Relaxed crystal structures

Ga3BN4 (Cm), relaxed in r2SCANh:
{"group": "Cm", "cell": {"a": 11.094, "b": 3.038, "c": 5.253, "beta": 117.03}, "sites": [["Ga", "2a", 0, 0, 0], ["Ga", "2a", 0.2402, 0, 0.5797], ["Ga", "2a", 0.4821, 0, 0.4805], ["B", "2a", 0.735, 0, 0.0502], ["N", "2a", 0.0515, 0, 0.3892], ["N", "2a", 0.2868, 0, 0.2561], ["N", "2a", 0.5744, 0, 0.8988], ["N", "2a", 0.801, 0, 0.837]]}

HgGa2Te4 (I-4), relaxed in r2SCANh:
{"group": "I-4", "cell": {"a": 6.204, "c": 11.84}, "sites": [["Hg", "2a", 0, 0, 0], ["Ga", "2b", 0, 0, 0.5], ["Ga", "2c", 0, 0.5, 0.25], ["Te", "8g", 0.2263, 0.2446, 0.6375]]}

ZnGa2Te4 (I-4), relaxed in r2SCANh:
{"group": "I-4", "cell": {"a": 6.024, "c": 11.844}, "sites": [["Zn", "2a", 0, 0, 0], ["Ga", "2b", 0, 0, 0.5], ["Ga", "2c", 0, 0.5, 0.25], ["Te", "8g", 0.2357, 0.2601, 0.6324]]}

K2NaGaAs2 (Ibam), relaxed in r2SCANh:
{"group": "Ibam", "cell": {"a": 6.732, "b": 14.797, "c": 6.57}, "sites": [["K", "8j", 0.2424, 0.1725, 0], ["Na", "4a", 0, 0, 0.25], ["Ga", "4b", 0.5, 0, 0.25], ["As", "8j", 0.2015, 0.4063, 0]]}

LiGaTe2 (I-42d), relaxed in r2SCANh:
{"group": "I-42d", "cell": {"a": 6.37, "c": 11.804}, "sites": [["Li", "4a", 0, 0, 0], ["Ga", "4b", 0, 0, 0.5], ["Te", "8d", 0.2684, 0.25, 0.125]]}

KGaTe2 (I-42d), relaxed in r2SCANh:
{"group": "I-42d", "cell": {"a": 7.857, "c": 9.402}, "sites": [["K", "4a", 0, 0, 0], ["Ga", "4b", 0, 0, 0.5], ["Te", "8d", 0.3372, 0.25, 0.125]]}

SrMg2Ga2N4 (Cm), relaxed in r2SCANh:
{"group": "Cm", "cell": {"a": 11.71, "b": 3.332, "c": 8.289, "beta": 134.83}, "sites": [["Sr", "2a", 0, 0, 0], ["Mg", "2a", 0.1823, 0, 0.5493], ["Mg", "2a", 0.6425, 0, 0.8181], ["Ga", "2a", 0.3727, 0, 0.1781], ["Ga", "2a", 0.8177, 0, 0.4563], ["N", "2a", 0.2606, 0, 0.8583], ["N", "2a", 0.4047, 0, 0.6368], ["N", "2a", 0.5976, 0, 0.3478], ["N", "2a", 0.7853, 0, 0.193]]}

GaAl2N3 (Cm), relaxed in r2SCANh:
{"group": "Cm", "cell": {"a": 11.447, "b": 3.126, "c": 7.397, "beta": 104.78}, "sites": [["Ga", "2a", 0, 0, 0], ["Ga", "2a", 0.3325, 0, 0.6642], ["Al", "2a", 0.0557, 0, 0.6086], ["Al", "2a", 0.3867, 0, 0.2773], ["Al", "2a", 0.6654, 0, 0.3324], ["Al", "2a", 0.7208, 0, 0.9449], ["N", "2a", 0.1281, 0, 0.8692], ["N", "2a", 0.1786, 0, 0.4785], ["N", "2a", 0.4621, 0, 0.5369], ["N", "2a", 0.5145, 0, 0.1571], ["N", "2a", 0.7914, 0, 0.2067], ["N", "2a", 0.8452, 0, 0.8201]]}
